Relaxed crystal structures

LaRhGe (Pnma), relaxed in LDA:
{"group": "Pnma", "cell": {"a": 7.472, "b": 4.481, "c": 6.886}, "sites": [["La", "4c", -0.0195, 0.25, 0.1672], ["Rh", "4c", 0.137, 0.25, 0.5737], ["Ge", "4c", 0.3084, 0.25, 0.8902]]}

Rh4Ge3Te5 (R3), relaxed in r2SCAN:
{"group": "R3", "cell": {"a": 9.046, "c": 10.481}, "sites": [["Rh", "3a", 0, 0, 0.982], ["Rh", "9b", 0.1726, 0.8405, 0.3481], ["Ge", "9b", 0.9291, 0.33, 0.2216], ["Te", "9b", 0.7581, 1.0072, 0.1275], ["Te", "3a", 0, 0, 0.3891], ["Te", "3a", 0, 0, 0.6566]]}

Co3RhGe4 (R3), relaxed in r2SCAN:
{"group": "R3", "cell": {"a": 6.595, "c": 8.095}, "sites": [["Rh", "3a", 0, 0, 0.133], ["Co", "9b", 0.0805, 0.6569, 0.2888], ["Ge", "3a", 0, 0, 0.8316], ["Ge", "9b", 0.5995, 0.7082, 0.0585]]}

Ca3Rh4Ge4 (I-43m), relaxed in LDA:
{"group": "I-43m", "cell": {"a": 7.455}, "sites": [["Ca", "6b", 0, 0.5, 0.5], ["Rh", "8c", 0.1344, 0.1344, 0.1344], ["Ge", "8c", 0.8138, 0.8138, 0.8138]]}

HfMoRh2Ge2 (P21/m), relaxed in r2SCAN:
{"group": "P2_1/m", "cell": {"a": 6.34, "b": 3.952, "c": 7.418, "beta": 91.27}, "sites": [["Mo", "2e", 0.0262, 0.25, 0.1795], ["Hf", "2e", 0.5314, 0.25, 0.3071], ["Rh", "2e", 0.1573, 0.25, 0.5587], ["Rh", "2e", 0.6422, 0.25, 0.9362], ["Ge", "2e", 0.2414, 0.25, 0.8889], ["Ge", "2e", 0.7788, 0.25, 0.6296]]}

YRhGe (Pnma), relaxed in LDA:
{"group": "Pnma", "cell": {"a": 6.806, "b": 4.236, "c": 7.396}, "sites": [["Y", "4c", 0.0011, 0.25, 0.194], ["Rh", "4c", 0.1555, 0.25, 0.5682], ["Ge", "4c", 0.2897, 0.25, 0.8945]]}

Rh3Ge4 (I41/a), relaxed in LDA:
{"group": "I4_1/a", "origin": 1, "cell": {"a": 5.585, "c": 13.788}, "sites": [["Rh", "4a", 0, 0, 0], ["Rh", "8e", 0, 0, 0.3222], ["Ge", "16f", 0.2049, 0.3444, 0.0708]]}

Ru3Rh3Ge8 (C2), relaxed in LDA:
{"group": "C2", "cell": {"a": 7.906, "b": 13.625, "c": 5.571, "beta": 134.77}, "sites": [["Ru", "2a", 0, 0, 0], ["Ru", "2a", 0, 0.3236, 0], ["Ru", "2b", 0, 0.5746, 0.5], ["Rh", "2a", 0, 0.6407, 0], ["Rh", "2b", 0, 0.2511, 0.5], ["Rh", "2b", 0, 0.8915, 0.5], ["Ge", "4c", 0.154, 0.141, 0.9442], ["Ge", "4c", 0.1622, 0.7446, 0.4668], ["Ge", "4c", 0.1985, 0.495, 0.3633], ["Ge", "4c", 0.2091, 0.3927, 0.8657]]}
